Relaxed structures: Fm-3m Cu(100) on Pm-3m KTaO3(100)

5 cells of Cu(100) on 2 of KTaO3(100), with [031] along [011]; the film is strained by −0.2% and −0.2% in the plane and +0.4% along its normal. The learned potential PET-MAD placed the film on the substrate, for up to three pairs of terminations. DFT then relaxed up to 6 Å on each side of the interface, with the rest of the substrate held and the rest of the film rigid, and the same atoms of each slab alone.

The interface (Cu35K10O30Ta10), relaxed in r2SCAN+rVV10:
85
Lattice="3.982 3.982 0 -3.982 3.982 0 0 0 46.08" pbc="T T F"
K 3.977 3.984 6.518
O -1.988 5.972 6.661
Ta -1.99 5.973 8.442
O -0.054 1.966 8.579
O -2.013 3.926 8.582
O 2.012 4.031 8.585
O 0.053 5.991 8.585
Ta -1.99 1.99 8.856
K -3.981 3.98 10.678
K 0 3.981 10.655
O -1.991 5.971 10.749
O 1.992 5.971 10.701
Ta -1.991 1.991 12.71
O 0 1.991 12.71
Ta 1.991 1.991 12.71
O -1.991 3.982 12.71
O 1.991 3.982 12.71
O 0 5.973 12.71
K 0 0 14.701
O -1.991 1.991 14.701
O 1.991 1.991 14.701
K 0 3.982 14.701
Ta -1.991 1.991 16.692
O 0 1.991 16.692
Ta 1.991 1.991 16.692
O -1.991 3.982 16.692
O 1.991 3.982 16.692
O 0 5.973 16.692
K 0 0 18.683
O -1.991 1.991 18.683
O 1.991 1.991 18.683
K 0 3.982 18.683
Ta -1.991 1.991 20.674
O 0 1.991 20.674
Ta 1.991 1.991 20.674
O -1.991 3.982 20.674
O 1.991 3.982 20.674
O 0 5.973 20.674
K 0 0 22.715
O -1.991 1.991 22.657
O 1.991 1.992 22.674
K 0 3.982 22.68
Ta 1.989 1.992 24.522
O 0.043 2.008 24.744
O 1.975 3.941 24.744
O -1.973 4.025 24.743
O -0.042 5.958 24.744
Ta 1.989 5.974 24.867
K -0.001 3.982 26.562
O -1.992 1.993 26.692
Cu 1.982 5.981 28.699
Cu 0.416 1.199 29.017
Cu -0.436 6.781 29.017
Cu 1.206 3.556 29.139
Cu -1.226 4.425 29.136
Cu -0.455 2.773 30.745
Cu -2.811 3.554 30.742
Cu 2.791 4.426 30.743
Cu 0.434 5.208 30.745
Cu 1.981 1.999 30.812
Cu 0.389 1.197 32.547
Cu 1.178 3.596 32.538
Cu -1.199 4.384 32.538
Cu -0.409 6.783 32.547
Cu 1.981 5.981 32.562
Cu 1.981 1.999 34.335
Cu -0.409 2.796 34.335
Cu -2.798 3.592 34.335
Cu 2.777 4.388 34.335
Cu 0.388 5.185 34.335
Cu 0.388 1.203 36.094
Cu 1.184 3.592 36.094
Cu -1.205 4.389 36.094
Cu 1.981 5.982 36.094
Cu -0.408 6.778 36.094
Cu 1.979 1.997 37.876
Cu -0.41 2.793 37.876
Cu -2.799 3.59 37.876
Cu 2.775 4.386 37.876
Cu 0.386 5.183 37.876
Cu 0.387 1.2 39.6
Cu 1.184 3.589 39.6
Cu -1.206 4.385 39.6
Cu 1.98 5.978 39.6
Cu -0.409 6.775 39.6

The strained slab of Fm-3m Cu(100) alone (Cu35), relaxed in r2SCAN+rVV10:
35
Lattice="3.982 3.982 0 -3.982 3.982 0 0 0 24" pbc="T T F"
Cu 0.387 1.204 6.703
Cu 1.183 3.593 6.702
Cu -1.206 4.389 6.702
Cu 1.979 5.982 6.703
Cu -0.41 6.779 6.703
Cu 1.98 2 8.435
Cu -0.41 2.797 8.435
Cu -2.799 3.593 8.435
Cu 2.776 4.389 8.435
Cu 0.386 5.186 8.435
Cu 0.387 1.204 10.22
Cu 1.183 3.593 10.22
Cu -1.206 4.39 10.22
Cu 1.98 5.983 10.22
Cu -0.409 6.779 10.22
Cu 1.98 2.001 12.002
Cu -0.409 2.797 12.002
Cu -2.798 3.593 12.002
Cu 2.777 4.39 12.002
Cu 0.387 5.186 12.002
Cu 0.388 1.205 13.761
Cu -2.002 2.001 13.761
Cu 1.184 3.594 13.761
Cu -1.205 4.39 13.761
Cu -0.409 6.779 13.761
Cu 1.979 1.998 15.543
Cu -0.411 2.795 15.543
Cu -2.8 3.591 15.543
Cu 2.775 4.388 15.543
Cu 0.386 5.184 15.543
Cu 0.387 1.201 17.266
Cu 1.183 3.59 17.266
Cu -1.206 4.387 17.266
Cu 1.979 5.98 17.266
Cu -0.41 6.776 17.266
